Relaxed point defects in Sr2Ti3O8 (C2/m)

Each is one defect in a periodic cell, named by the atoms that it adds and removes. Nearby atoms may have rearranged, and its site needn't be the most stable one. Unless it was free, the lattice is the bulk crystal's, which may come from another functional.

As in place of one O atom (AsO39Sr10Ti15, charge -1), loosely relaxed in r2SCAN:
65
Lattice="-7.6231 -3.0688 4.8002 2.3367 -3.0688 9.6205 -5.861 9.2065 -0.0067" pbc="T T T"
O -1.339 1.34 0.505
O -5.389 3.029 1.904
O -5.488 6.154 2.272
Ti -6.75 4.695 2.421
Ti -6.701 7.598 2.436
O -2.117 3.073 2.509
O -7.976 6.099 2.563
O -2.236 0.056 2.875
Sr -4.054 3.056 3.956
Sr -9.935 6.135 4.014
O -6.342 -1.711 4.236
O -6.227 1.661 4.213
O -6.214 4.352 4.244
O -0.532 -1.366 4.294
Ti -1.891 0.085 4.755
Ti -7.559 3.004 4.817
O -8.83 4.336 5.238
O -3.074 -1.257 5.279
O -8.899 1.699 5.326
O -3.053 4.766 5.345
O -3.139 1.384 5.372
Sr -11.112 3.148 5.643
Sr -5.291 6.069 5.603
Sr -5.279 -0.046 5.675
O -1.323 0.111 6.696
O -7.133 2.991 6.702
O -7.356 -3.086 6.778
O -7.287 6.147 7.042
O -7.239 -0.04 7.064
As -4.474 -3.068 7.154
Ti -2.58 -1.557 7.192
Ti -8.475 -1.462 7.195
Ti -8.493 1.417 7.207
Ti -2.596 1.636 7.248
Ti -2.609 4.512 7.216
Ti -8.452 4.651 7.169
O -3.849 3.099 7.389
O -3.868 0.145 7.709
O -9.739 2.943 7.673
O -3.964 6.111 7.685
Sr 0.053 0.015 8.779
Sr -5.826 3.043 8.797
O -2.137 -1.288 9.045
O -8.03 4.367 9.047
O -8.127 -1.651 9.073
O -2.122 1.385 9.102
O -8.009 1.714 9.071
Sr -6.146 -3.068 9.378
Ti -3.472 0.029 9.621
Ti -9.377 3.054 9.583
Ti -3.592 6.114 9.584
O -4.808 -1.268 10.136
O -10.721 4.314 10.147
O -4.8 1.36 10.173
O -4.883 4.789 10.152
Sr -1.183 -3.062 10.375
Sr -7.029 0.054 10.441
O -8.965 3.084 11.544
O -3.136 -3.11 11.809
O -8.964 0.047 11.893
Ti -4.35 -4.539 12.014
O -5.642 -3.06 12.038
Ti -4.338 -1.605 11.992
O -5.621 -0.038 12.474
O -9.831 1.756 13.879

As in place of one O atom (AsO39Sr10Ti15, charge +1), loosely relaxed in r2SCAN:
65
Lattice="-7.6231 -3.0688 4.8002 2.3367 -3.0688 9.6205 -5.861 9.2065 -0.0067" pbc="T T T"
O -1.322 1.356 0.503
O -5.445 3.021 1.926
O -5.488 6.119 2.29
Ti -6.751 4.691 2.409
Ti -6.702 7.58 2.393
O -2.128 3.089 2.469
O -7.975 6.118 2.492
O -2.219 0.003 2.874
Sr -9.948 6.255 3.823
Sr -4.042 3.04 3.953
O -6.323 -1.707 4.21
O -0.474 -1.35 4.265
O -6.231 1.639 4.256
O -6.302 4.367 4.277
Ti -1.838 0.025 4.725
Ti -7.438 2.891 4.731
O -2.998 -1.322 5.298
O -8.939 1.872 5.334
O -3.117 4.75 5.349
O -3.119 1.34 5.371
Sr -5.318 6.079 5.614
Sr -5.239 -0.105 5.671
Sr -11.145 3.141 5.662
O -9.222 4.822 5.652
O -1.304 0.045 6.725
O -7.162 3.127 6.694
O -7.307 -3.035 6.771
As -10.215 5.936 6.832
O -7.243 0.003 7.019
Ti -2.438 -1.473 7.22
Ti -8.44 -1.429 7.185
Ti -8.542 1.442 7.218
Ti -2.644 1.659 7.207
O -7.199 6.168 7.195
Ti -2.622 4.516 7.257
O -3.883 3.059 7.391
Ti -8.231 4.599 7.372
O -3.851 0.022 7.701
O -9.74 2.932 7.712
O -3.953 6.153 7.683
Sr 0.07 0.089 8.833
Sr -5.808 3.018 8.856
Sr -6.07 -3.09 9.115
O -8.104 -1.672 9.052
O -2.135 -1.287 9.086
O -2.166 1.38 9.103
O -8.023 1.692 9.062
O -8.022 4.347 9.181
Ti 2.309 -3.036 9.61
Ti -3.445 0.066 9.611
Ti -9.445 2.962 9.611
O -4.815 -1.33 10.114
O -10.742 4.327 10.129
O -4.828 1.309 10.182
O -4.829 4.798 10.151
Sr -1.146 -3.043 10.39
Sr -7.053 0.005 10.448
O -9.028 3.005 11.525
O -3.162 -3.109 11.788
Ti -4.339 -1.669 11.884
O -9.008 0.014 11.875
Ti -4.463 -4.55 11.986
O -5.671 -3.064 12.051
O -5.672 -0.013 12.528
O -9.826 1.757 13.867

As in place of one O atom (AsO39Sr10Ti15, charge +3), loosely relaxed in r2SCAN:
65
Lattice="-7.6231 -3.0688 4.8002 2.3367 -3.0688 9.6205 -5.861 9.2065 -0.0067" pbc="T T T"
O -1.29 1.359 0.511
O -5.473 3.068 1.966
O -5.449 6.15 2.342
Ti -6.684 4.681 2.438
O -7.938 6.139 2.447
Ti -6.699 7.567 2.389
O -2.151 3.091 2.481
O -2.196 0.034 2.902
Sr -9.945 6.149 3.635
Sr -4.054 2.981 4.001
O -6.293 -1.728 4.194
O -6.277 1.658 4.244
O -0.524 -1.343 4.309
O -6.306 4.385 4.298
Ti -1.674 0.126 4.72
Ti -7.477 2.928 4.715
Ti -13.413 6.106 4.769
O -3.167 4.773 5.308
O -3.134 1.179 5.386
O -8.944 1.906 5.38
O -3.31 -1.692 5.642
Sr -11.172 3.097 5.636
O -9.205 4.798 5.639
Sr -5.352 6.108 5.642
Sr -5.306 -0.06 5.669
As -4.228 -3.044 6.467
O -1.278 -0.06 6.727
O -7.136 3.165 6.722
O -7.261 -3.027 6.773
O -7.28 0.012 7.041
Ti -8.494 -1.447 7.093
Ti -8.544 1.415 7.242
Ti -2.677 1.669 7.221
Ti -2.692 4.52 7.169
O -3.933 3.029 7.328
O -7.198 6.14 7.281
Ti -2.326 -1.444 7.393
Ti -8.209 4.54 7.371
O -3.849 -0.085 7.744
O -9.737 3.136 7.683
O -3.948 6.123 7.689
Sr 0.102 0.127 8.874
Sr -5.801 3.043 8.888
Sr -5.983 -3.068 8.983
O -8.077 -1.68 9.101
O -2.2 1.39 9.06
O -8.098 1.707 9.05
O -2.072 -1.246 9.209
O -8.036 4.351 9.191
Ti -3.5 0.077 9.64
Ti -9.501 3.023 9.579
O -4.826 -1.324 10.135
O -10.781 4.366 10.12
O -4.816 1.329 10.187
O -4.789 4.808 10.167
Sr -1.13 -3.069 10.405
Sr -7.038 0.048 10.449
O -9.087 3.004 11.476
O -3.168 -3.111 11.787
O -9.067 -0.005 11.791
Ti -4.339 -1.689 11.905
Ti -4.482 -4.542 11.991
O -5.667 -3.055 12.09
O -5.719 0.067 12.553
O -9.813 1.72 13.82

As in place of one O atom (AsO39Sr10Ti15, atomic moments summing to 0.6 μB), loosely relaxed in r2SCAN:
65
Lattice="-7.6231 -3.0688 4.8002 2.3367 -3.0688 9.6205 -5.861 9.2065 -0.0067" pbc="T T T"
O -1.337 1.345 0.529
O -5.414 3.032 1.911
O -5.473 6.15 2.272
Ti -6.73 4.694 2.416
Ti -6.689 7.588 2.416
O -2.128 3.077 2.522
O -7.968 6.097 2.516
O -2.264 0.022 2.884
Sr -9.931 6.138 3.907
Sr -4.072 3.025 3.971
O -6.348 -1.703 4.221
O -6.267 1.663 4.216
O -6.227 4.352 4.235
O -0.544 -1.376 4.291
Ti -1.915 0.032 4.738
Ti -7.596 3.025 4.771
O -3.099 -1.333 5.331
O -8.904 1.724 5.344
O -8.84 4.387 5.254
O -3.072 4.766 5.334
O -3.149 1.338 5.384
Sr -11.105 3.152 5.631
Sr -5.288 6.072 5.589
Sr -5.292 -0.055 5.689
O -1.331 0.052 6.714
O -7.143 3.051 6.702
O -7.353 -3.082 6.804
As -4.438 -3.047 7.083
O -7.25 -0.044 7.098
O -7.241 6.144 7.077
Ti -8.482 -1.464 7.207
Ti -2.459 -1.507 7.23
Ti -8.516 1.411 7.219
Ti -2.616 4.511 7.218
Ti -8.339 4.595 7.189
Ti -2.62 1.64 7.252
O -3.86 3.093 7.387
O -3.861 0.138 7.718
O -9.734 2.961 7.664
O -3.968 6.118 7.687
Sr 0.073 0.04 8.805
Sr -5.824 3.041 8.815
O -8.055 4.4 9.041
O -8.168 -1.686 9.096
O -2.139 -1.306 9.061
O -2.125 1.378 9.099
O -8.019 1.734 9.068
Sr -6.16 -3.06 9.301
Ti -3.499 0.049 9.624
Ti -9.418 3.037 9.578
Ti -3.583 6.13 9.572
O -4.817 -1.282 10.119
O -10.736 4.337 10.115
O -4.867 4.798 10.148
O -4.805 1.352 10.163
Sr -1.179 -3.064 10.389
Sr -7.046 0.043 10.42
O -8.993 3.09 11.516
O -3.153 -3.099 11.803
O -8.981 0.045 11.878
Ti -4.377 -4.521 11.997
O -5.662 -3.057 12.025
Ti -4.354 -1.611 11.985
O -5.653 -0.02 12.471
O -9.824 1.77 13.87

As in place of one O atom (AsO39Sr10Ti15, charge +2, atomic moments summing to 0.6 μB), loosely relaxed in r2SCAN:
65
Lattice="-7.6231 -3.0688 4.8002 2.3367 -3.0688 9.6205 -5.861 9.2065 -0.0067" pbc="T T T"
O -1.301 1.349 0.538
O -5.438 3.024 1.929
O -5.472 6.113 2.298
Ti -6.732 4.678 2.406
Ti -6.684 7.569 2.388
O -2.121 3.095 2.479
O -7.952 6.104 2.463
O -2.239 -0.041 2.89
Sr -9.93 6.273 3.736
Sr -4.038 3.003 3.962
O -6.33 -1.695 4.199
O -0.491 -1.368 4.279
O -6.227 1.632 4.251
O -6.307 4.363 4.278
Ti -1.841 -0.012 4.711
Ti -7.431 2.884 4.71
O -3.134 4.755 5.335
O -3.023 -1.392 5.402
O -3.111 1.297 5.385
O -8.93 1.89 5.355
Sr -11.163 3.114 5.631
Sr -5.344 6.075 5.638
Sr -5.244 -0.09 5.675
O -9.294 4.857 5.667
As -4.387 -3.173 6.717
O -1.253 0.002 6.745
O -7.166 3.188 6.7
O -7.277 -3.049 6.795
O -7.244 0.006 7.053
Ti -8.434 -1.432 7.19
Ti -8.547 1.443 7.231
Ti -2.652 1.681 7.208
Ti -2.632 4.531 7.24
O -7.241 6.15 7.213
Ti -2.364 -1.403 7.275
O -3.891 3.057 7.382
Ti -8.263 4.584 7.366
O -3.822 -0.029 7.706
O -9.742 3.01 7.689
O -3.96 6.141 7.694
Sr 0.111 0.095 8.866
Sr -5.811 3.026 8.871
Sr -6.064 -3.093 9.115
O -8.135 -1.709 9.075
O -2.082 -1.265 9.13
O -2.17 1.384 9.081
O -8.053 1.706 9.055
O -8.048 4.361 9.17
Ti -3.439 0.067 9.627
Ti -9.482 2.982 9.6
O -4.799 -1.334 10.104
O -10.77 4.327 10.119
O -4.815 1.305 10.172
O -4.806 4.799 10.155
Sr -1.138 -3.05 10.391
Sr -7.054 0.004 10.433
O -9.05 3.018 11.502
O -3.165 -3.12 11.775
Ti -4.333 -1.672 11.874
O -9.022 0.02 11.852
Ti -4.468 -4.54 11.981
O -5.668 -3.056 12.039
O -5.671 -0.025 12.525
O -9.806 1.765 13.852
Ti -5.292 -6.113 14.401
